Relaxed surfaces of Nb2CuAl3 (P4332)

Miller indices refer to the conventional cell with roughly a = 7.1 Å. A slab's termination, or an adsorbate's site, needn't be the most stable one. Unless it was free, the lattice is the bulk crystal's, which may come from another functional.

A (111) slab (36 Al, 12 Cu and 24 Nb atoms), relaxed in r2SCAN with the first 24 atoms held:
72
Lattice="10.0746 0 0 5.0373 8.7248 0 0 0 25.7085" pbc="T T F"
Al 10.009 4.325 11.503
Al 11.399 6.506 11.503
Al 8.815 6.619 11.503
Cu 2.519 0 11.61
Al 7.687 0 11.61
Al 1.194 2.068 11.61
Cu 8.815 2.181 11.61
Cu 3.778 6.544 11.61
Al 6.231 6.657 11.61
Al 3.778 2.106 11.717
Al 6.362 2.219 11.717
Al 4.972 4.4 11.717
Nb 12.531 4.327 13.127
Nb 7.556 4.434 13.127
Nb 10.136 8.689 13.127
Nb 0 0 13.228
Cu 5.037 2.908 13.666
Al 9.944 2.908 13.666
Al 12.659 7.157 13.666
Al 7.621 7.384 13.666
Nb 10.075 5.817 14.105
Nb 7.556 1.383 14.206
Nb 2.457 1.49 14.206
Nb 5.099 5.852 14.206
Al 1.328 0.658 7.396
Al 8.841 0.821 7.396
Al 4.944 7.246 7.396
Al 6.192 0.874 7.495
Al 2.698 2.925 7.495
Al 6.222 4.925 7.495
Cu 3.786 0.713 7.627
Cu 7.565 2.922 7.627
Al 8.797 4.997 7.623
Cu 3.762 5.09 7.627
Al 11.423 5.12 7.623
Al 10.004 7.333 7.623
Nb 10.14 2.877 8.986
Nb 7.496 7.23 8.986
Nb 12.588 7.343 8.986
Nb 5.037 2.908 9.119
Al 2.544 1.362 9.549
Al 7.623 1.522 9.549
Al 4.945 5.841 9.549
Cu 10.075 5.817 9.568
Nb 0 0 10.029
Nb 5.104 0.028 10.113
Nb 2.509 4.291 10.113
Nb 7.499 4.406 10.113
Al 4.963 1.412 15.656
Al 6.37 3.593 15.656
Cu 8.814 3.64 15.736
Al 3.778 3.721 15.656
Al 11.29 3.756 15.742
Al 7.683 5.795 15.742
Cu 12.59 5.813 15.736
Al 11.251 7.899 15.742
Cu 8.82 7.997 15.736
Al 10.018 1.488 15.807
Al 13.852 7.932 15.807
Al 6.354 8.03 15.807
Nb 7.493 1.413 17.119
Nb 2.515 1.529 17.119
Nb 5.104 5.783 17.119
Nb 10.075 5.817 17.214
Cu 0 0 17.836
Nb 5.037 2.908 18.035
Al 7.616 4.308 18.017
Al 12.611 4.442 18.017
Al 9.997 8.7 18.017
Nb 10.114 2.899 18.103
Nb 7.528 7.242 18.103
Nb 12.582 7.309 18.103

A (100) slab (24 Al, 8 Cu and 16 Nb atoms), relaxed in r2SCAN:
48
Lattice="7.1238 0 0 0 7.1238 0 0 0 28.9402" pbc="T T F"
Nb 5.421 5.348 7.707
Al 2.776 4.524 8.037
Al 6.1 0.938 8.186
Al 0.92 6.232 8.183
Cu 4.586 2.778 8.256
Nb 7.095 3.68 9.169
Nb 3.667 6.982 9.223
Al 2.655 2.562 9.797
Cu 0.87 0.893 9.934
Al 4.484 4.37 10.088
Al 6.333 6.272 10.145
Nb 5.292 1.736 10.95
Nb 1.827 5.288 10.886
Al 2.58 0.8 11.746
Al 0.81 2.667 11.669
Cu 6.232 4.453 11.819
Al 4.456 6.148 11.929
Nb 3.514 3.511 12.643
Nb 7.08 0.048 12.743
Al 0.894 4.536 13.492
Al 6.147 2.753 13.572
Cu 2.659 6.244 13.577
Al 4.347 0.9 13.67
Nb 1.73 1.823 14.413
Nb 5.394 5.384 14.527
Al 2.776 4.462 15.27
Al 6.23 0.974 15.449
Cu 4.464 2.682 15.363
Al 0.977 6.315 15.368
Nb 0.044 3.61 16.197
Nb 3.61 7.073 16.297
Al 2.668 2.586 17.011
Cu 0.892 0.891 17.122
Al 4.544 4.362 17.195
Al 6.314 6.229 17.271
Nb 1.832 5.298 17.99
Nb 5.296 1.726 18.054
Al 0.791 2.71 18.795
Al 2.64 0.808 18.852
Cu 6.254 4.455 19.006
Al 4.469 6.124 19.143
Nb 3.457 3.42 19.717
Nb 0.028 0.118 19.771
Cu 2.538 6.34 20.684
Al 6.203 2.67 20.757
Al 1.024 4.5 20.754
Al 4.348 0.962 20.904
Nb 1.703 1.786 21.233

A (110) slab (36 Al, 12 Cu and 24 Nb atoms), relaxed in r2SCAN with the first 24 atoms held:
72
Lattice="7.1238 0 0 0 10.0746 0 0 0 28.7634" pbc="T T F"
Al 0.89 0.131 12.427
Al 4.452 2.388 12.427
Cu 0.89 5.037 12.427
Cu 4.452 7.556 12.427
Al 2.579 3.713 13.621
Al 2.671 6.297 13.556
Al 2.764 8.881 13.621
Nb 5.387 0 13.748
Cu 2.671 1.259 13.687
Nb 7.08 2.519 13.748
Nb 5.299 4.976 13.687
Nb 0.044 7.618 13.687
Al 0.798 5.103 14.88
Al 4.545 7.49 14.88
Al 0.983 0.065 15.011
Al 4.36 2.453 15.011
Nb 3.518 5.037 16.143
Nb 1.825 7.556 16.143
Nb 1.737 2.58 16.205
Cu 6.233 6.297 16.205
Nb 3.606 10.013 16.205
Al 6.233 1.259 16.336
Al 6.141 3.843 16.271
Al 6.326 8.75 16.271
Al 0.54 5.122 7.431
Al 4.803 7.471 7.431
Cu 0.491 0.052 7.521
Cu 4.852 2.467 7.521
Al 2.671 1.259 8.345
Al 2.752 3.868 8.383
Al 2.591 8.725 8.383
Cu 2.671 6.297 8.473
Nb 0.084 2.61 8.727
Nb 5.259 9.984 8.727
Nb 5.387 5.051 8.836
Nb 7.08 7.542 8.836
Al 0.867 0.045 9.854
Al 4.476 2.473 9.854
Al 1.034 5.103 9.954
Al 4.308 7.49 9.954
Nb 3.517 0.003 11.062
Cu 6.233 1.259 11.137
Nb 1.826 2.516 11.062
Al 6.333 3.712 11.232
Nb 3.617 4.966 11.152
Nb 1.726 7.627 11.152
Al 6.134 8.881 11.232
Al 6.233 6.297 11.302
Cu 0.872 0.005 17.481
Cu 4.471 2.514 17.481
Al 0.873 5.171 17.48
Al 4.47 7.422 17.48
Al 2.671 1.259 18.567
Al 2.761 3.836 18.619
Al 2.581 8.758 18.619
Cu 2.671 6.297 18.703
Nb 0.087 2.569 18.759
Nb 5.345 5.034 18.826
Nb 7.122 7.559 18.826
Nb 5.256 10.024 18.759
Al 0.839 0.048 20.037
Al 4.503 2.471 20.037
Al 0.973 5.08 20.136
Al 4.37 7.514 20.136
Nb 1.803 2.529 20.961
Nb 3.659 4.936 21.012
Nb 1.684 7.657 21.012
Nb 3.54 10.064 20.961
Cu 6.233 1.259 21.202
Al 6.233 6.297 21.448
Al 6.29 3.683 21.461
Al 6.177 8.91 21.461

A (211) slab (48 Al, 16 Cu and 32 Nb atoms), relaxed in r2SCAN with the first 34 atoms held:
96
Lattice="10.0746 0 0 0 12.3388 0 0 0 26.3711" pbc="T T F"
Cu 3.778 3.599 11.097
Al 6.231 3.706 11.134
Nb 2.457 1.003 11.788
Nb 7.556 1.104 11.824
Al 2.65 5.655 11.824
Cu 7.556 5.655 11.824
Nb 7.556 10.207 11.824
Cu 5.037 11.825 11.824
Al 9.944 11.825 11.824
Nb 2.457 10.308 11.859
Al 6.231 7.605 12.513
Al 8.815 7.605 12.626
Cu 3.778 7.712 12.551
Al 1.325 7.712 12.664
Nb 0 2.082 13.207
Al 2.584 3.492 13.24
Nb 0.062 5.116 13.242
Al 4.972 9.768 13.165
Nb 5.099 2.082 13.314
Al 7.621 3.706 13.316
Nb 5.037 5.116 13.349
Al 10.009 9.768 13.391
Al 6.362 11.825 13.892
Al 3.778 11.932 13.929
Cu 8.815 11.825 14.005
Al 1.194 11.932 14.043
Cu 2.519 1.542 14.732
Al 7.687 1.542 14.732
Nb 2.519 6.094 14.732
Cu 0 7.712 14.732
Al 4.906 7.712 14.732
Nb 7.494 9.229 14.696
Nb 2.519 9.33 14.732
Nb 7.494 6.195 14.768
Al 2.559 11.953 7.3
Al 7.586 12.046 7.333
Nb 0.017 10.482 7.612
Nb 0.043 0.864 7.655
Nb 5.047 0.934 7.731
Al 9.983 5.475 7.686
Nb 5.087 10.348 7.73
Al 6.319 7.519 8.026
Al 3.823 7.636 8.094
Al 1.165 7.698 8.131
Cu 8.812 7.578 8.185
Al 4.967 3.677 8.689
Cu 2.536 9.757 8.735
Cu 0.001 3.446 8.797
Al 7.65 9.745 8.801
Nb 2.535 1.966 9.032
Nb 7.561 5.11 9.012
Nb 2.46 5.203 9.011
Nb 7.483 2.045 9.057
Al 1.259 11.726 9.65
Al 3.785 11.733 9.721
Cu 8.809 11.806 9.661
Al 6.386 11.833 9.757
Al 10.014 1.534 10.308
Nb 5.028 6.171 10.291
Al 7.596 7.622 10.311
Nb -0.001 9.257 10.336
Nb 5.104 9.262 10.277
Al 2.576 7.833 10.356
Al 4.98 1.574 10.463
Nb 0.075 6.162 10.455
Al 1.321 3.609 10.968
Al 8.816 3.701 11.006
Al 1.169 3.476 15.427
Al 3.778 3.533 15.496
Al 6.337 3.614 15.537
Cu 8.817 3.587 15.472
Nb 5.113 1.033 16.089
Al 10.017 5.645 16.115
Nb 10.06 0.989 16.24
Nb 5.026 10.314 16.16
Al 7.597 11.754 16.154
Al 2.567 11.896 16.209
Nb 0.056 10.321 16.291
Al 4.975 5.718 16.392
Al 1.367 7.75 16.839
Cu 3.749 7.784 16.868
Al 8.767 7.834 16.883
Al 6.245 7.887 17.073
Nb 2.407 5.007 17.431
Nb 7.584 5.135 17.44
Nb 7.485 2.028 17.51
Nb 2.543 2.125 17.496
Cu 5.025 3.664 17.637
Cu 7.582 9.849 17.566
Al 2.682 9.797 17.713
Al 9.999 3.434 17.813
Cu 3.758 11.987 18.306
Al 6.198 11.793 18.358
Al 8.82 11.895 18.363
Al 1.312 12.035 18.416
Al 4.969 1.684 18.855

A (311) slab (60 Al, 20 Cu and 40 Nb atoms), relaxed in r2SCAN with the first 36 atoms held:
120
Lattice="10.0746 0 0 5.0373 16.7068 0 0 0 25.5195" pbc="T T F"
Nb 5.099 7.575 10.841
Nb 7.494 15.929 10.841
Nb 10.075 7.557 10.946
Nb 12.593 16.022 10.894
Al 10.009 12.17 11.574
Al 2.65 3.797 11.686
Cu 7.556 3.797 11.686
Al 4.972 12.131 11.797
Nb 10.075 0.037 12.425
Nb 5.099 0.019 12.531
Nb 7.556 8.279 12.478
Nb 12.531 8.372 12.531
Al 11.399 14.069 12.648
Al 2.584 1.42 12.704
Al 6.231 5.597 12.704
Al 8.815 14.167 12.704
Al 7.621 1.617 12.816
Al 8.815 5.577 12.816
Cu 3.778 5.695 12.76
Cu 5.037 9.872 12.76
Al 9.944 9.872 12.76
Cu 13.853 14.049 12.76
Al 6.231 14.148 12.816
Al 11.399 5.676 12.871
Nb 10.136 3.019 12.989
Nb 12.531 11.372 12.989
Nb 7.556 11.465 13.041
Nb 5.037 3 13.094
Al 4.972 7.614 13.722
Cu 7.556 15.947 13.834
Al 12.724 15.947 13.834
Al 10.009 7.574 13.945
Nb 2.519 3.723 14.626
Nb 10.075 12.188 14.573
Nb 7.494 3.816 14.679
Nb 5.099 12.169 14.679
Al 12.716 12.826 7.482
Al 9.952 4.36 7.597
Al 4.95 2.477 8.327
Al 6.319 6.295 8.293
Al 12.626 10.488 8.26
Al 6.28 14.567 8.325
Nb 2.554 0.677 8.393
Nb 7.439 0.881 8.416
Al 3.825 6.369 8.365
Al 11.239 6.442 8.413
Nb 5.149 9.033 8.445
Nb 10.028 9.172 8.376
Al 7.605 10.85 8.353
Cu 10.072 2.206 8.452
Cu 8.823 6.354 8.47
Al 8.768 14.604 8.51
Al 11.431 14.732 8.527
Cu 13.862 14.681 8.468
Nb 10.209 12.058 8.801
Nb 7.561 3.715 8.863
Nb 2.441 3.83 8.859
Nb 4.968 12.032 8.899
Al 15.054 16.663 9.3
Cu 2.521 8.31 9.394
Al 7.648 8.34 9.487
Al 10.015 16.7 9.592
Nb 5.023 4.587 10.311
Nb 12.582 12.779 10.403
Nb 7.491 12.91 10.389
Al 1.308 1.888 10.518
Nb 10.152 4.527 10.459
Cu 3.777 1.907 10.6
Al 8.819 1.962 10.579
Al 7.6 5.982 10.555
Al 2.57 6.173 10.627
Al 3.785 10.121 10.646
Al 11.306 10.143 10.572
Cu 8.811 10.252 10.603
Al 4.946 14.421 10.591
Cu 10.088 14.442 10.61
Al 6.206 2.001 10.665
Al 6.377 10.244 10.696
Al 6.381 9.524 14.817
Al 1.167 1.031 14.853
Al 3.777 1.07 14.936
Cu 8.813 1.135 14.921
Al 4.984 5.328 14.926
Cu 10.056 5.301 14.908
Cu 8.814 9.516 14.923
Al 3.785 9.602 14.877
Al 11.316 9.584 14.941
Al 12.642 13.557 14.886
Al 6.337 1.143 14.99
Al 7.596 13.776 14.967
Nb 2.529 6.92 15.141
Nb 7.495 6.876 15.113
Nb 10.152 15.217 15.057
Nb 5.022 15.154 15.208
Al 10.032 3.046 15.927
Cu 12.602 11.392 16.139
Al 7.66 11.453 16.053
Al 4.978 3.069 16.202
Nb 5.087 7.702 16.614
Nb 10.067 7.704 16.697
Nb 12.513 15.918 16.656
Nb 7.567 16.041 16.661
Cu 3.751 5.095 16.947
Al 11.46 5.116 16.939
Cu 5.028 0.832 17.066
Nb 2.404 2.18 17.095
Nb 7.59 2.282 17.13
Al 8.806 5.045 17.075
Nb 10.128 10.567 17.144
Nb 5.068 10.705 17.065
Al 11.23 13.297 17.095
Cu 8.813 13.434 17.056
Al 13.894 13.381 17.141
Al 9.994 0.553 17.197
Al 12.609 8.986 17.204
Al 7.588 9.137 17.209
Al 6.314 13.479 17.232
Al 6.225 5.069 17.287
Cu 7.591 6.913 17.868
Al 9.977 15.393 17.93

A (210) slab (48 Al, 16 Cu and 32 Nb atoms), relaxed in r2SCAN:
96
Lattice="7.1238 0 0 0 15.9293 0 0 0 27.4844" pbc="T T F"
Al 1.166 8.454 7.737
Nb 0.111 11.2 7.664
Al 2.672 12.376 7.658
Al 4.779 0.214 7.771
Al 6.255 4.289 7.973
Nb 1.652 5.756 8.367
Al 4.439 10.691 8.397
Nb 5.299 13.391 8.413
Al 6.176 6.802 8.5
Cu 2.791 14.676 8.535
Cu 0.706 2.673 8.635
Al 2.576 1.111 9.066
Nb 3.519 7.932 9.1
Cu 6.194 9.149 9.237
Nb 7.06 15.919 9.182
Cu 4.432 5.267 9.271
Al 0.939 13.269 9.334
Nb 1.766 10.416 9.696
Nb 5.321 2.269 9.764
Al 2.69 3.596 9.879
Al 0.839 7.712 10.2
Al 6.295 11.466 10.225
Al 4.341 15.484 10.228
Nb 3.616 12.713 10.546
Nb 0.105 4.842 10.564
Al 0.857 2.037 10.931
Al 2.738 6.022 10.936
Al 4.438 9.843 10.898
Al 6.23 13.904 11.108
Nb 5.357 7.163 11.391
Nb 1.713 15.193 11.371
Al 4.559 4.314 11.592
Cu 0.887 12.363 11.743
Cu 2.653 8.365 11.755
Al 6.133 0.445 11.864
Nb 3.501 1.625 12.067
Nb 7.063 9.546 12.219
Cu 6.24 2.788 12.533
Al 2.567 10.719 12.462
Al 0.957 6.822 12.63
Cu 4.441 14.75 12.571
Nb 1.818 4.007 12.858
Nb 5.277 11.875 12.944
Al 2.656 13.189 13.226
Al 0.883 1.317 13.42
Al 6.309 5.093 13.366
Al 4.346 9.079 13.384
Nb 3.609 6.306 13.694
Nb 0.047 14.402 13.791
Al 4.445 3.462 14.064
Al 0.784 11.629 14.1
Al 2.747 15.615 14.119
Al 6.218 7.519 14.258
Nb 1.715 8.833 14.54
Nb 5.38 0.772 14.626
Cu 0.879 5.958 14.914
Al 4.519 13.887 14.855
Cu 2.678 1.991 14.951
Al 6.129 9.989 15.023
Nb 3.501 11.162 15.265
Nb 7.063 3.154 15.418
Al 2.571 4.334 15.62
Cu 4.449 8.345 15.741
Cu 6.215 12.343 15.729
Al 0.998 0.464 15.892
Nb 5.275 5.515 16.113
Nb 1.795 13.545 16.093
Al 2.668 6.804 16.376
Al 6.3 14.686 16.549
Al 4.419 2.742 16.553
Al 0.876 10.865 16.586
Nb 0.054 7.995 16.938
Nb 3.667 15.866 16.92
Al 0.779 5.224 17.257
Al 2.733 9.242 17.259
Al 4.401 12.996 17.284
Al 6.252 1.183 17.606
Nb 1.759 2.51 17.72
Nb 5.328 10.292 17.788
Al 4.5 7.439 18.151
Cu 2.632 11.56 18.247
Cu 0.87 15.441 18.214
Nb 3.498 4.789 18.302
Al 6.138 3.668 18.418
Nb 7.081 12.776 18.385
Cu 4.268 2.106 18.85
Cu 6.353 6.032 18.949
Al 2.615 13.906 18.985
Nb 1.737 7.317 19.071
Al 0.877 10.017 19.087
Nb 5.214 14.952 19.118
Al 2.693 0.49 19.511
Al 1.217 4.565 19.713
Al 4.728 12.254 19.747
Al 6.233 8.332 19.826
Nb 3.673 9.508 19.821

A (221) slab (60 Al, 20 Cu and 40 Nb atoms), relaxed in r2SCAN with the first 43 atoms held:
120
Lattice="10.0746 0 0 5.0373 15.1118 0 0 0 26.5604" pbc="T T F"
Nb 12.531 13.392 11.234
Nb 7.556 13.495 11.205
Al 3.778 6.76 11.422
Al 6.362 6.651 11.453
Cu 8.815 6.716 11.546
Al 11.268 6.825 11.515
Nb 10.075 15.091 11.77
Nb 0.062 0.041 11.857
Al 4.972 4.552 12.047
Cu 5.037 12.173 12.139
Al 9.944 12.173 12.139
Al 10.009 4.683 12.232
Nb 5.099 9.194 12.421
Nb 10.075 9.256 12.509
Cu 3.778 2.519 12.733
Al 6.231 2.41 12.764
Al 1.325 2.584 12.825
Al 8.815 2.475 12.856
Nb 12.531 10.955 13.044
Nb 7.556 10.852 13.073
Al 2.65 0.42 13.326
Cu 7.556 0.42 13.326
Al 12.659 8.085 13.296
Al 7.621 7.867 13.357
Nb 7.494 4.996 13.609
Nb 2.519 5.099 13.58
Al 6.362 13.367 13.828
Al 13.853 13.476 13.797
Cu 8.815 13.433 13.92
Al 11.268 13.542 13.889
Nb 5.037 6.696 14.144
Nb 10.136 6.758 14.232
Al 4.972 11.268 14.421
Al 4.906 3.778 14.514
Cu 10.075 3.778 14.514
Al 10.009 11.399 14.606
Nb 10.136 0.798 14.796
Nb 5.037 0.86 14.883
Al 6.231 9.126 15.138
Cu 3.778 9.235 15.107
Al 8.815 9.191 15.231
Al 11.399 9.3 15.2
Nb 7.494 2.56 15.419
Al 4.918 13.507 7.309
Cu 10.048 13.454 7.472
Al 4.997 6.605 7.609
Nb 10.135 10.837 7.916
Al 6.386 4.365 8.028
Nb 5.055 10.941 7.974
Al 11.254 4.078 8.065
Al 3.742 4.267 8.065
Cu 8.793 4.273 8.142
Al 7.602 9.627 8.34
Al 12.622 9.491 8.385
Nb 7.437 12.544 8.438
Nb 12.599 12.444 8.497
Al 7.724 2.184 8.569
Cu 2.556 2.217 8.709
Al 3.761 0.056 8.899
Nb 7.513 6.784 8.946
Al 1.153 0.139 8.982
Nb 2.485 6.675 8.959
Al 11.411 15.051 8.976
Cu 13.841 15.089 9.095
Nb 10.075 8.484 9.525
Al 9.991 5.605 9.645
Nb 5.096 8.44 9.552
Cu 5.039 5.428 9.802
Al 10.001 12.988 9.751
Nb 5.107 2.484 9.942
Al 4.986 13.103 9.867
Nb 10.071 2.546 10.113
Al 11.302 10.801 10.406
Cu 8.806 10.903 10.358
Al 6.364 10.957 10.449
Al 3.786 10.844 10.468
Nb 7.556 4.191 10.707
Nb 2.467 4.311 10.679
Al 7.609 1.155 10.934
Al 2.581 1.307 10.901
Al 7.673 8.814 10.93
Cu 12.603 8.805 10.928
Nb 2.523 2.501 15.479
Al 2.635 7.143 15.714
Cu 7.571 7.148 15.718
Al 7.607 14.637 15.742
Al 12.627 14.771 15.697
Nb 12.589 11.753 15.947
Nb 7.502 11.634 15.975
Al 11.399 4.992 16.184
Al 6.272 5.149 16.216
Al 8.817 5.092 16.166
Cu 3.778 5.056 16.264
Nb 5.03 13.413 16.55
Nb 10.138 13.463 16.702
Al 10.019 2.861 16.929
Cu 10.075 10.519 16.851
Al 4.97 2.975 17.04
Al 4.95 10.349 17.01
Nb 5.038 7.449 17.133
Nb 10.127 7.459 17.102
Cu 8.803 0.829 17.443
Al 6.377 0.892 17.636
Al 1.158 0.7 17.654
Al 3.76 0.778 17.678
Nb 12.553 9.171 17.708
Nb 7.512 9.279 17.692
Cu 7.592 13.745 17.951
Nb 7.54 3.545 18.116
Al 12.755 13.776 18.092
Nb 2.413 3.451 18.154
Al 7.577 6.453 18.247
Al 2.578 6.329 18.3
Cu 13.826 11.686 18.509
Nb 10.105 5.112 18.629
Al 11.421 11.585 18.627
Al 8.777 11.687 18.586
Al 6.216 11.874 18.588
Nb 5.117 5.181 18.669
Al 10.03 9.338 19.032

A (310) slab (60 Al, 20 Cu and 40 Nb atoms), relaxed in r2SCAN:
120
Lattice="7.1238 0 0 0 22.5274 0 0 0 26.0437" pbc="T T F"
Al 6.299 9.97 7.59
Cu 6.413 21.39 7.59
Al 0.755 19.613 7.849
Al 1.195 14.158 7.941
Al 1.266 2.831 8.014
Cu 0.723 8.257 7.986
Nb 1.705 0.048 8.171
Nb 7.014 5.674 8.215
Nb 1.68 11.402 8.194
Nb 0.042 16.958 8.218
Al 2.537 6.642 8.336
Al 6.299 1.108 8.409
Al 6.2 12.4 8.458
Al 2.704 18.012 8.465
Al 4.46 16.279 8.884
Al 4.419 21.91 8.86
Al 4.332 5.014 9.01
Cu 4.461 10.772 9.01
Nb 5.339 7.752 9.146
Nb 3.602 2.127 9.18
Nb 3.523 13.444 9.208
Nb 5.417 19.007 9.199
Al 2.692 9.049 9.377
Cu 6.219 14.646 9.507
Cu 2.652 20.28 9.522
Al 6.244 3.332 9.716
Nb 1.796 15.823 10.15
Cu 0.857 1.677 10.231
Nb 1.682 4.568 10.185
Al 0.848 7.401 10.231
Nb 7.121 21.387 10.225
Nb 0.116 10.193 10.257
Al 0.851 13.087 10.276
Al 0.996 18.643 10.302
Al 2.615 22.48 10.725
Al 2.747 11.307 10.769
Al 6.295 16.805 10.806
Al 6.106 5.652 10.871
Al 4.564 9.535 11.181
Nb 5.28 1.098 11.292
Cu 4.417 3.952 11.303
Nb 3.499 6.807 11.267
Al 4.437 15.105 11.251
Nb 3.61 17.977 11.318
Al 4.386 20.738 11.277
Nb 5.369 12.378 11.387
Al 2.639 2.319 11.798
Cu 6.235 7.882 11.906
Cu 2.664 13.512 11.908
Al 6.237 19.095 12.011
Al 0.787 0.638 12.442
Nb 1.815 9.046 12.409
Nb 0.04 3.443 12.5
Al 0.872 6.288 12.547
Nb 7.069 14.628 12.531
Cu 0.873 17.448 12.488
Nb 1.735 20.339 12.502
Al 0.965 11.861 12.563
Al 2.566 15.742 12.949
Al 2.747 4.593 12.995
Al 6.309 10.05 13.048
Al 6.128 21.428 13.095
Nb 3.508 0.015 13.513
Al 4.527 2.782 13.481
Al 4.434 8.355 13.497
Nb 3.602 11.2 13.543
Nb 5.297 16.831 13.542
Nb 5.377 5.597 13.635
Al 4.349 14.005 13.601
Cu 4.435 19.722 13.556
Al 2.675 18.075 14.032
Cu 6.226 1.131 14.135
Cu 2.673 6.761 14.137
Al 6.201 12.324 14.245
Nb 1.807 2.265 14.657
Cu 0.855 10.691 14.741
Nb 0.048 19.193 14.725
Nb 7.061 7.836 14.777
Nb 1.718 13.544 14.751
Al 0.824 16.432 14.766
Al 0.875 22.065 14.793
Al 1.002 5.108 14.862
Al 2.544 8.99 15.173
Al 2.733 20.365 15.237
Al 6.309 3.336 15.275
Al 6.177 14.691 15.318
Al 4.558 18.527 15.741
Al 4.413 1.556 15.768
Nb 3.678 4.45 15.787
Al 4.41 7.242 15.813
Cu 4.419 12.966 15.813
Nb 3.559 15.784 15.818
Nb 5.243 10.075 15.859
Nb 5.358 21.347 15.894
Al 2.682 11.311 16.328
Cu 6.214 16.89 16.522
Cu 2.658 22.524 16.537
Al 6.254 5.594 16.667
Nb 7.085 1.199 16.836
Nb 1.856 18.164 16.844
Nb 1.778 6.891 16.898
Nb 0.04 12.516 16.864
Cu 0.899 3.87 17.034
Al 0.77 9.628 17.034
Al 0.857 15.26 17.183
Al 0.899 20.891 17.159
Al 2.638 2.243 17.586
Al 2.737 13.535 17.635
Al 6.266 19.158 17.579
Al 6.098 8.001 17.708
Nb 3.452 8.969 17.828
Nb 3.604 20.213 17.825
Nb 5.242 3.241 17.85
Nb 5.267 14.594 17.873
Al 4.828 11.812 18.03
Al 4.757 0.485 18.102
Cu 4.285 6.386 18.057
Al 4.317 17.557 18.195
Al 2.737 4.673 18.454
Cu 2.851 15.78 18.453
